Relaxed structures from a DFT study of an adlayer of CO on Si-terminated HfSi(210) (axes b < c < a)

They can include metastable forms and reference structures, such as a clean host or a free molecule. Learned potentials proposed many of the starting structures, and made any amorphous part.

A slab (C8Hf24O8Si24), relaxed in rev-vdW-DF2 with the first 20 atoms held:
64
Lattice="11.48 0 0 -4.7718 9.3161 0 0 0 22.5" pbc="T T F"
Si 0.788 1.233 6
Si 4.815 4.577 6
Si -1.598 5.891 6
Si 2.429 9.235 6
Hf 9.566 1.217 6.156
Hf 3.223 2.393 6.156
Hf 7.18 5.875 6.156
Hf 0.837 7.051 6.156
Hf 6.514 2.595 6.669
Hf 0.172 3.771 6.669
Hf 4.129 7.253 6.669
Hf -2.214 8.428 6.669
Si 4.923 0.411 6.825
Si 8.95 3.754 6.825
Si 2.537 5.069 6.825
Si 6.564 8.412 6.825
Si 2.329 3.303 8.543
Si 7.395 4.618 8.543
Si -0.057 7.961 8.543
Si 5.009 9.276 8.543
Hf 0.727 1.117 8.741
Hf 4.687 4.612 8.746
Hf -1.652 5.764 8.737
Hf 2.299 9.279 8.753
Hf 4.024 1.333 9.241
Hf 9.18 2.498 9.232
Hf 1.654 6 9.243
Hf 6.793 7.147 9.238
Si -2.307 8.415 9.344
Si 6.443 2.529 9.364
Si 0.075 3.782 9.398
Si 4.06 7.195 9.369
Si -2.551 6.746 11.24
Si -0.136 2.07 11.263
Hf 2.259 3.323 11.268
Si 4.966 3.311 11.311
Hf 7.374 4.519 11.274
Hf -0.147 8.011 11.258
Si 2.567 7.992 11.322
Hf 4.992 9.19 11.287
Hf 1.609 0.095 11.651
Hf 6.749 1.231 11.696
Hf 4.416 5.903 11.667
Hf -0.739 4.795 11.852
Si 4.018 1.211 12.009
Si 9.063 2.526 11.977
Si 1.718 5.857 12.015
Si 6.706 7.215 12.01
C -0.517 6.515 13.116
C 2.399 3.304 13.488
C 7.347 4.413 13.496
C 4.995 9.167 13.512
O -0.43 7.575 13.684
C 6.576 0.555 13.826
C -0.662 3.741 13.811
C 4.434 5.961 13.914
C -3.046 9.26 13.895
O 2.479 3.289 14.638
O 7.318 4.354 14.648
O 4.995 9.163 14.665
O 6.496 0.196 14.913
O -0.611 3.251 14.851
O -2.98 9.179 15.035
O 4.446 6.012 15.058

A slab (C8Hf24O8Si24), relaxed in rev-vdW-DF2 with the first 20 atoms held:
64
Lattice="11.48 0 0 -4.7718 9.3161 0 0 0 22.5" pbc="T T F"
Si 0.788 1.233 6
Si 4.815 4.577 6
Si -1.598 5.891 6
Si 2.429 9.235 6
Hf 9.566 1.217 6.156
Hf 3.223 2.393 6.156
Hf 7.18 5.875 6.156
Hf 0.837 7.051 6.156
Hf 6.514 2.595 6.669
Hf 0.172 3.771 6.669
Hf 4.129 7.253 6.669
Hf -2.214 8.428 6.669
Si 4.923 0.411 6.825
Si 8.95 3.754 6.825
Si 2.537 5.069 6.825
Si 6.564 8.412 6.825
Si 2.329 3.303 8.543
Si 7.395 4.618 8.543
Si -0.057 7.961 8.543
Si 5.009 9.276 8.543
Hf 0.731 1.114 8.746
Hf 4.688 4.614 8.745
Hf -1.654 5.764 8.74
Hf 2.303 9.282 8.752
Hf 4.028 1.335 9.24
Hf 9.185 2.502 9.24
Hf 1.645 6.002 9.248
Hf 6.788 7.144 9.238
Si -2.31 8.418 9.341
Si 6.445 2.533 9.364
Si 0.08 3.783 9.401
Si 4.056 7.198 9.372
Si -2.544 6.761 11.221
Hf -0.129 7.995 11.19
Si -0.133 2.069 11.258
Hf 2.263 3.341 11.279
Si 4.961 3.303 11.31
Hf 7.368 4.519 11.279
Si 2.566 7.996 11.322
Hf 4.987 9.19 11.288
Hf 1.602 0.097 11.666
Hf 6.743 1.229 11.69
Hf 4.389 5.899 11.666
Hf -0.791 4.78 11.859
Si 4.02 1.176 12.014
Si 9.062 2.525 11.992
Si 1.642 5.91 12.046
Si 6.7 7.207 12.009
C 2.532 3.369 13.482
C 7.314 4.403 13.5
C -1.321 6.138 13.527
C 4.949 9.175 13.511
C -0.468 3.608 13.713
C 6.56 0.603 13.834
C 1.486 0.254 13.912
C 4.432 6.032 13.907
O -1.548 6.769 14.47
O 2.674 3.368 14.627
O -0.352 3.063 14.723
O 7.279 4.351 14.652
O 4.926 9.178 14.664
O 6.469 0.275 14.93
O 4.46 6.105 15.05
O 1.445 0.322 15.053

A slab (C10Hf24O10Si24), relaxed in rev-vdW-DF2 with the first 20 atoms held:
68
Lattice="11.48 0 0 -4.7718 9.3161 0 0 0 22.5" pbc="T T F"
Si 0.788 1.233 6
Si 4.815 4.577 6
Si -1.598 5.891 6
Si 2.429 9.235 6
Hf 9.566 1.217 6.156
Hf 3.223 2.393 6.156
Hf 7.18 5.875 6.156
Hf 0.837 7.051 6.156
Hf 6.514 2.595 6.669
Hf 0.172 3.771 6.669
Hf 4.129 7.253 6.669
Hf -2.214 8.428 6.669
Si 4.923 0.411 6.825
Si 8.95 3.754 6.825
Si 2.537 5.069 6.825
Si 6.564 8.412 6.825
Si 2.329 3.303 8.543
Si 7.395 4.618 8.543
Si -0.057 7.961 8.543
Si 5.009 9.276 8.543
Hf 0.743 1.106 8.744
Hf 4.69 4.617 8.732
Hf -1.651 5.769 8.734
Hf 2.299 9.279 8.74
Hf 4.042 1.337 9.247
Hf 9.178 2.485 9.244
Hf 1.634 5.998 9.224
Hf 6.792 7.149 9.232
Si 6.465 2.518 9.398
Si 0.074 3.76 9.35
Si 4.06 7.186 9.351
Si -2.307 8.439 9.389
Si -0.15 2.109 11.22
Si 4.958 3.33 11.224
Si -2.517 6.725 11.225
Si 2.581 7.967 11.219
Hf 2.261 3.378 11.296
Hf 7.39 4.532 11.287
Hf -0.149 7.993 11.278
Hf 5.008 9.182 11.289
Hf -0.772 4.759 11.667
Hf 4.358 5.89 11.653
Hf 1.565 0.089 11.849
Hf 6.741 1.236 11.871
Si 6.678 7.157 11.949
Si 3.989 1.233 12.024
Si 9.106 2.538 12.029
Si 1.627 5.912 11.985
C 2.569 3.645 13.477
C 7.657 4.731 13.482
C -0.206 7.864 13.491
C 5.19 9.081 13.494
C 0.918 1.299 13.587
C 6.054 2.301 13.686
C -3.081 8.212 13.707
C 2.326 9.27 13.651
C -0.491 4.686 13.896
C 4.664 6.015 13.878
O 0.587 1.773 14.585
O 2.711 3.756 14.617
O 7.777 4.839 14.623
O -0.213 7.789 14.641
O 2.464 8.699 14.641
O 5.275 9.031 14.643
O 5.697 2.748 14.688
O -3.064 7.7 14.742
O -0.345 4.669 15.031
O 4.822 6.092 15.009

A slab (C10Hf24O10Si24), relaxed in rev-vdW-DF2 with the first 20 atoms held:
68
Lattice="11.48 0 0 -4.7718 9.3161 0 0 0 22.5" pbc="T T F"
Si 0.788 1.233 6
Si 4.815 4.577 6
Si -1.598 5.891 6
Si 2.429 9.235 6
Hf 9.566 1.217 6.156
Hf 3.223 2.393 6.156
Hf 7.18 5.875 6.156
Hf 0.837 7.051 6.156
Hf 6.514 2.595 6.669
Hf 0.172 3.771 6.669
Hf 4.129 7.253 6.669
Hf -2.214 8.428 6.669
Si 4.923 0.411 6.825
Si 8.95 3.754 6.825
Si 2.537 5.069 6.825
Si 6.564 8.412 6.825
Si 2.329 3.303 8.543
Si 7.395 4.618 8.543
Si -0.057 7.961 8.543
Si 5.009 9.276 8.543
Hf 0.734 1.113 8.725
Hf 4.685 4.624 8.742
Hf -1.653 5.78 8.745
Hf 2.304 9.268 8.736
Hf 4.016 1.341 9.223
Hf 9.179 2.49 9.21
Hf 1.653 6.001 9.247
Hf 6.795 7.145 9.236
Si 6.443 2.525 9.344
Si 0.077 3.797 9.377
Si 4.073 7.18 9.388
Si -2.313 8.437 9.391
Si -0.147 2.086 11.159
Si 4.978 3.314 11.211
Si -2.524 6.765 11.222
Si 2.576 7.983 11.239
Hf 4.976 9.173 11.245
Hf 2.233 3.327 11.278
Hf 7.416 4.5 11.268
Hf -0.104 8.019 11.283
Hf 6.76 1.225 11.654
Hf 1.549 0.08 11.835
Si 9.067 2.496 11.929
Hf -0.818 4.742 11.85
Hf 4.352 5.899 11.861
Si 4.035 1.272 11.975
Si 1.616 5.88 12.027
Si 6.717 7.119 12.012
C 11.333 0.183 13.124
C 0.358 8.159 13.445
C 2.138 3.173 13.49
C 7.544 4.374 13.473
C -1.489 5.94 13.585
O 10.287 0.178 13.709
C -0.716 3.54 13.712
C 4.642 4.616 13.655
C 3.892 7.085 13.665
C 7.237 1.238 13.851
C -2.394 9.287 13.894
O 2.123 3.09 14.639
O 4.778 4.046 14.644
O 7.61 4.317 14.624
O -1.827 6.412 14.582
O 0.601 8.206 14.573
O -0.722 3.025 14.745
O 3.628 7.578 14.672
O 2.666 0.034 15.004
O 7.48 1.291 14.969

A slab (C12Hf24O12Si24), relaxed in rev-vdW-DF2 with the first 20 atoms held:
72
Lattice="11.48 0 0 -4.7718 9.3161 0 0 0 22.5" pbc="T T F"
Si 0.788 1.233 6
Si 4.815 4.577 6
Si -1.598 5.891 6
Si 2.429 9.235 6
Hf 9.566 1.217 6.156
Hf 3.223 2.393 6.156
Hf 7.18 5.875 6.156
Hf 0.837 7.051 6.156
Hf 6.514 2.595 6.669
Hf 0.172 3.771 6.669
Hf 4.129 7.253 6.669
Hf -2.214 8.428 6.669
Si 4.923 0.411 6.825
Si 8.95 3.754 6.825
Si 2.537 5.069 6.825
Si 6.564 8.412 6.825
Si 2.329 3.303 8.543
Si 7.395 4.618 8.543
Si -0.057 7.961 8.543
Si 5.009 9.276 8.543
Hf 0.751 1.103 8.735
Hf 4.69 4.628 8.73
Hf -1.635 5.761 8.735
Hf 2.304 9.286 8.73
Hf 4.025 1.343 9.228
Hf 9.181 2.481 9.233
Hf 1.639 6.001 9.228
Hf 6.795 7.139 9.233
Si 6.46 2.52 9.368
Si 0.077 3.769 9.364
Si 4.074 7.178 9.368
Si -2.309 8.427 9.364
Si -0.099 2.049 11.177
Si 4.957 3.374 11.17
Si -2.485 6.707 11.177
Si 2.571 8.032 11.17
Hf 2.249 3.409 11.294
Hf 7.432 4.496 11.299
Hf -0.137 8.067 11.294
Hf 5.046 9.154 11.299
Hf 1.6 0.041 11.841
Hf 6.706 1.274 11.84
Hf -0.786 4.699 11.841
Hf 4.32 5.932 11.84
Si 3.946 1.299 11.944
Si 9.096 2.451 11.94
Si 1.56 5.957 11.944
Si 6.71 7.109 11.94
C 2.409 3.817 13.469
C 7.869 4.386 13.471
C 0.023 8.476 13.469
C 5.483 9.043 13.471
C 5.67 2.195 13.557
C -0.646 3.318 13.556
C 3.284 6.853 13.557
C -3.03 7.976 13.556
C 7.605 0.774 13.826
C 1.706 1.058 13.827
C 5.22 5.434 13.826
C -0.679 5.716 13.827
O 5.246 2.577 14.567
O -0.59 2.752 14.567
O 2.457 4.016 14.607
O 8.056 4.303 14.609
O 2.859 7.234 14.567
O -2.975 7.41 14.567
O 0.071 8.674 14.607
O 5.67 8.961 14.609
O 7.914 0.739 14.931
O 1.851 1.33 14.933
O 5.529 5.399 14.931
O -0.533 5.988 14.933

A slab (C12Hf24O12Si24), relaxed in rev-vdW-DF2 with the first 20 atoms held:
72
Lattice="11.48 0 0 -4.7718 9.3161 0 0 0 22.5" pbc="T T F"
Si 0.788 1.233 6
Si 4.815 4.577 6
Si -1.598 5.891 6
Si 2.429 9.235 6
Hf 9.566 1.217 6.156
Hf 3.223 2.393 6.156
Hf 7.18 5.875 6.156
Hf 0.837 7.051 6.156
Hf 6.514 2.595 6.669
Hf 0.172 3.771 6.669
Hf 4.129 7.253 6.669
Hf -2.214 8.428 6.669
Si 4.923 0.411 6.825
Si 8.95 3.754 6.825
Si 2.537 5.069 6.825
Si 6.564 8.412 6.825
Si 2.329 3.303 8.543
Si 7.395 4.618 8.543
Si -0.057 7.961 8.543
Si 5.009 9.276 8.543
Hf 0.751 1.103 8.735
Hf 4.69 4.629 8.729
Hf -1.635 5.761 8.734
Hf 2.305 9.287 8.73
Hf 4.026 1.343 9.228
Hf 9.181 2.481 9.232
Hf 1.64 6.001 9.227
Hf 6.795 7.139 9.233
Si 6.46 2.52 9.368
Si 0.077 3.769 9.365
Si 4.074 7.178 9.368
Si -2.309 8.427 9.364
Si -0.098 2.048 11.177
Si 4.957 3.375 11.17
Si -2.483 6.706 11.176
Si 2.572 8.033 11.17
Hf 2.25 3.409 11.293
Hf 7.434 4.496 11.299
Hf -0.136 8.068 11.293
Hf 5.048 9.153 11.3
Hf 1.602 0.04 11.842
Hf 6.706 1.275 11.841
Hf -0.784 4.697 11.843
Hf 4.32 5.933 11.841
Si 3.946 1.3 11.944
Si 9.097 2.45 11.94
Si 1.561 5.957 11.942
Si 6.712 7.109 11.941
C 2.408 3.817 13.47
C 7.874 4.391 13.47
C 0.026 8.48 13.468
C 5.485 9.038 13.471
C 5.673 2.203 13.556
C -0.65 3.312 13.554
C 3.28 6.853 13.555
C -3.01 7.971 13.552
C 7.609 0.781 13.828
C 1.708 1.054 13.83
C 5.225 5.446 13.827
C -0.638 5.711 13.828
O 5.248 2.589 14.564
O -0.594 2.744 14.565
O 2.454 4.016 14.608
O 8.063 4.312 14.608
O 2.855 7.237 14.565
O -2.942 7.398 14.559
O 0.073 8.68 14.606
O 5.672 8.953 14.609
O 7.921 0.75 14.932
O 1.857 1.325 14.936
O 5.538 5.418 14.931
O -0.47 5.979 14.932

A slab (C12Hf24O12Si24), relaxed in rev-vdW-DF2 with the first 20 atoms held:
72
Lattice="11.48 0 0 -4.7718 9.3161 0 0 0 22.5" pbc="T T F"
Si 0.788 1.233 6
Si 4.815 4.577 6
Si -1.598 5.891 6
Si 2.429 9.235 6
Hf 9.566 1.217 6.156
Hf 3.223 2.393 6.156
Hf 7.18 5.875 6.156
Hf 0.837 7.051 6.156
Hf 6.514 2.595 6.669
Hf 0.172 3.771 6.669
Hf 4.129 7.253 6.669
Hf -2.214 8.428 6.669
Si 4.923 0.411 6.825
Si 8.95 3.754 6.825
Si 2.537 5.069 6.825
Si 6.564 8.412 6.825
Si 2.329 3.303 8.543
Si 7.395 4.618 8.543
Si -0.057 7.961 8.543
Si 5.009 9.276 8.543
Hf 0.736 1.114 8.733
Hf 4.691 4.615 8.743
Hf -1.65 5.772 8.733
Hf 2.306 9.273 8.743
Hf 4.031 1.343 9.226
Hf 9.183 2.485 9.224
Hf 1.645 6 9.226
Hf 6.797 7.144 9.225
Si 6.47 2.515 9.364
Si 0.073 3.783 9.375
Si 4.084 7.173 9.364
Si -2.312 8.442 9.376
Si -0.147 2.098 11.17
Si 4.962 3.328 11.175
Si -2.534 6.755 11.17
Si 2.577 7.986 11.175
Hf 2.263 3.342 11.272
Hf 7.409 4.454 11.328
Hf -0.123 7.999 11.273
Hf 5.024 9.114 11.327
Hf 1.547 0.098 11.836
Hf 6.72 1.232 11.807
Hf -0.838 4.756 11.834
Hf 4.335 5.891 11.808
Si 3.954 1.239 11.931
Si 1.57 5.899 11.929
Si 9.129 2.459 11.972
Si 6.743 7.117 11.973
C 0.507 1.159 13.466
C 2.583 3.295 13.461
C 7.638 3.945 13.489
C -1.892 5.794 13.468
C 0.188 7.947 13.463
C 5.262 8.623 13.491
C 5.562 1.841 13.59
C 3.186 6.509 13.593
C 7.512 0.493 13.747
C 5.131 5.153 13.749
C 0.009 4.428 13.861
C -2.403 9.054 13.868
O 0.08 1.634 14.432
O -2.322 6.263 14.436
O 2.747 3.258 14.601
O 7.755 3.723 14.619
O 0.35 7.909 14.604
O 5.381 8.406 14.623
O 5.177 2.079 14.66
O 2.799 6.751 14.662
O 7.739 0.323 14.86
O 5.358 4.982 14.862
O 0.294 4.464 14.973
O -2.128 9.075 14.983

A slab (C16Hf24O16Si24), relaxed in rev-vdW-DF2 with the first 20 atoms held:
80
Lattice="11.48 0 0 -4.7718 9.3161 0 0 0 22.5" pbc="T T F"
Si 0.788 1.233 6
Si 4.815 4.577 6
Si -1.598 5.891 6
Si 2.429 9.235 6
Hf 9.566 1.217 6.156
Hf 3.223 2.393 6.156
Hf 7.18 5.875 6.156
Hf 0.837 7.051 6.156
Hf 6.514 2.595 6.669
Hf 0.172 3.771 6.669
Hf 4.129 7.253 6.669
Hf -2.214 8.428 6.669
Si 4.923 0.411 6.825
Si 8.95 3.754 6.825
Si 2.537 5.069 6.825
Si 6.564 8.412 6.825
Si 2.329 3.303 8.543
Si 7.395 4.618 8.543
Si -0.057 7.961 8.543
Si 5.009 9.276 8.543
Hf 0.735 1.121 8.739
Hf 4.692 4.598 8.735
Hf -1.651 5.779 8.739
Hf 2.306 9.256 8.735
Hf 4.035 1.339 9.247
Hf 9.183 2.489 9.249
Hf 1.649 5.997 9.247
Hf 6.797 7.147 9.25
Si 6.474 2.494 9.398
Si 0.064 3.796 9.399
Si 4.088 7.152 9.398
Si -2.321 8.454 9.399
Si -0.14 2.07 11.185
Hf 2.215 3.322 11.233
Si 4.949 3.334 11.177
Hf 7.346 4.511 11.239
Si -2.526 6.727 11.185
Hf -0.17 7.98 11.233
Si 2.562 7.992 11.177
Hf 4.96 9.169 11.239
Si 3.906 1.257 11.935
Si 9.049 2.436 11.935
Si 1.52 5.915 11.934
Si 6.664 7.094 11.937
Hf 1.508 0.039 12.021
Hf 6.658 1.208 11.996
Hf -0.878 4.697 12.022
Hf 4.272 5.866 11.997
C 9.704 0.233 13.404
C 2.499 3.09 13.402
C 7.317 4.896 13.403
C 0.113 7.749 13.402
C 5.09 1.336 13.597
C -1.681 3.362 13.624
C 2.705 5.994 13.597
C -4.067 8.022 13.624
C 0.727 1.164 13.709
C 4.718 4.58 13.693
C -1.658 5.822 13.709
C 2.332 9.24 13.694
C 7.199 2.177 13.869
C 0.224 4.583 13.897
C 4.815 6.831 13.87
C -2.161 9.242 13.896
O 9.681 0.407 14.543
O 2.628 2.974 14.541
O 7.293 5.071 14.542
O 0.242 7.633 14.541
O 4.774 1.412 14.728
O 0.425 1.593 14.732
O 9.662 3.053 14.748
O 4.884 4.09 14.72
O 2.388 6.069 14.728
O -1.96 6.251 14.732
O 7.276 7.714 14.75
O 2.499 8.75 14.721
O 7.278 2.458 14.98
O 0.503 4.495 15.008
O 4.895 7.109 14.983
O -1.882 9.155 15.007

A slab (C16Hf24O16Si24), relaxed in rev-vdW-DF2 with the first 20 atoms held:
80
Lattice="11.48 0 0 -4.7718 9.3161 0 0 0 22.5" pbc="T T F"
Si 0.788 1.233 6
Si 4.815 4.577 6
Si -1.598 5.891 6
Si 2.429 9.235 6
Hf 9.566 1.217 6.156
Hf 3.223 2.393 6.156
Hf 7.18 5.875 6.156
Hf 0.837 7.051 6.156
Hf 6.514 2.595 6.669
Hf 0.172 3.771 6.669
Hf 4.129 7.253 6.669
Hf -2.214 8.428 6.669
Si 4.923 0.411 6.825
Si 8.95 3.754 6.825
Si 2.537 5.069 6.825
Si 6.564 8.412 6.825
Si 2.329 3.303 8.543
Si 7.395 4.618 8.543
Si -0.057 7.961 8.543
Si 5.009 9.276 8.543
Hf 0.734 1.121 8.739
Hf 4.692 4.597 8.735
Hf -1.651 5.779 8.739
Hf 2.306 9.256 8.735
Hf 4.035 1.339 9.246
Hf 9.183 2.49 9.249
Hf 1.649 5.997 9.247
Hf 6.797 7.148 9.249
Si 6.474 2.494 9.398
Si 0.065 3.796 9.399
Si 4.088 7.152 9.397
Si -2.321 8.454 9.399
Si -0.14 2.069 11.185
Hf 2.215 3.321 11.233
Si 4.948 3.333 11.178
Hf 7.346 4.511 11.238
Si -2.526 6.727 11.185
Hf -0.17 7.979 11.233
Si 2.562 7.992 11.178
Hf 4.96 9.169 11.238
Si 3.906 1.256 11.933
Si 9.048 2.435 11.935
Si 1.52 5.914 11.934
Si 6.663 7.093 11.936
Hf 1.507 0.038 12.021
Hf 6.657 1.208 12.001
Hf -0.879 4.695 12.019
Hf 4.272 5.865 11.995
C 9.702 0.234 13.402
C 2.499 3.085 13.401
C 7.315 4.893 13.402
C 0.114 7.742 13.401
C 5.092 1.333 13.601
C -1.681 3.36 13.621
C 2.704 5.992 13.596
C -4.068 8.018 13.621
C 0.728 1.159 13.712
C 4.716 4.579 13.691
C -1.659 5.817 13.71
C 2.332 9.239 13.697
C 7.199 2.175 13.874
C 0.225 4.58 13.893
C 4.813 6.831 13.869
C -2.161 9.235 13.895
O 9.679 0.408 14.542
O 2.628 2.969 14.54
O 7.291 5.067 14.542
O 0.244 7.625 14.54
O 4.772 1.407 14.73
O 0.427 1.586 14.736
O 9.664 3.05 14.746
O 4.883 4.089 14.718
O 2.388 6.066 14.727
O -1.96 6.245 14.734
O 7.276 7.709 14.747
O 2.498 8.748 14.724
O 7.279 2.454 14.986
O 0.505 4.491 15.004
O 4.893 7.109 14.981
O -1.881 9.145 15.005

A slab (C16Hf24O16Si24), relaxed in rev-vdW-DF2 with the first 20 atoms held:
80
Lattice="11.48 0 0 -4.7718 9.3161 0 0 0 22.5" pbc="T T F"
Si 0.788 1.233 6
Si 4.815 4.577 6
Si -1.598 5.891 6
Si 2.429 9.235 6
Hf 9.566 1.217 6.156
Hf 3.223 2.393 6.156
Hf 7.18 5.875 6.156
Hf 0.837 7.051 6.156
Hf 6.514 2.595 6.669
Hf 0.172 3.771 6.669
Hf 4.129 7.253 6.669
Hf -2.214 8.428 6.669
Si 4.923 0.411 6.825
Si 8.95 3.754 6.825
Si 2.537 5.069 6.825
Si 6.564 8.412 6.825
Si 2.329 3.303 8.543
Si 7.395 4.618 8.543
Si -0.057 7.961 8.543
Si 5.009 9.276 8.543
Hf 0.741 1.12 8.734
Hf 4.692 4.61 8.733
Hf -1.645 5.778 8.734
Hf 2.306 9.268 8.733
Hf 4.014 1.32 9.248
Hf 9.154 2.484 9.247
Hf 1.628 5.978 9.248
Hf 6.768 7.143 9.248
Si 6.452 2.512 9.356
Si 0.067 3.771 9.357
Si 4.066 7.17 9.357
Si -2.319 8.43 9.358
Si -0.122 2.082 11.156
Si 4.973 3.345 11.159
Si -2.508 6.74 11.156
Si 2.587 8.002 11.158
Hf 2.237 3.404 11.286
Hf 7.428 4.486 11.288
Hf -0.149 8.061 11.286
Hf 5.042 9.144 11.288
Hf 1.574 0.082 11.766
Hf 6.728 1.233 11.76
Hf -0.812 4.741 11.762
Hf 4.342 5.891 11.762
Si 3.966 1.3 12.088
Si 9.112 2.462 12.086
Si 1.58 5.958 12.088
Si 6.726 7.12 12.088
C 0.807 1.372 13.306
C 4.944 4.506 13.294
C -1.578 6.032 13.302
C 2.559 9.163 13.292
C 2.322 3.751 13.453
C 7.754 4.349 13.455
C -0.063 8.411 13.451
C 5.368 9.007 13.455
C 3.722 1.584 13.919
C 6.42 1.805 13.872
C 9.199 2.089 13.913
C -0.519 4.15 13.868
C 1.335 6.242 13.918
C 4.033 6.462 13.874
C 6.813 6.747 13.915
C -2.904 8.808 13.873
O 0.463 1.828 14.325
O 5.11 3.955 14.311
O -1.923 6.488 14.32
O 2.725 8.611 14.308
O 2.341 3.889 14.602
O 7.878 4.279 14.604
O -0.043 8.548 14.601
O 5.491 8.937 14.604
O 3.546 1.625 15.05
O 6.398 1.804 15.022
O 9.135 1.925 15.045
O -0.53 4.126 15.019
O 1.159 6.282 15.049
O 4.011 6.461 15.024
O 6.748 6.582 15.047
O -2.915 8.785 15.024
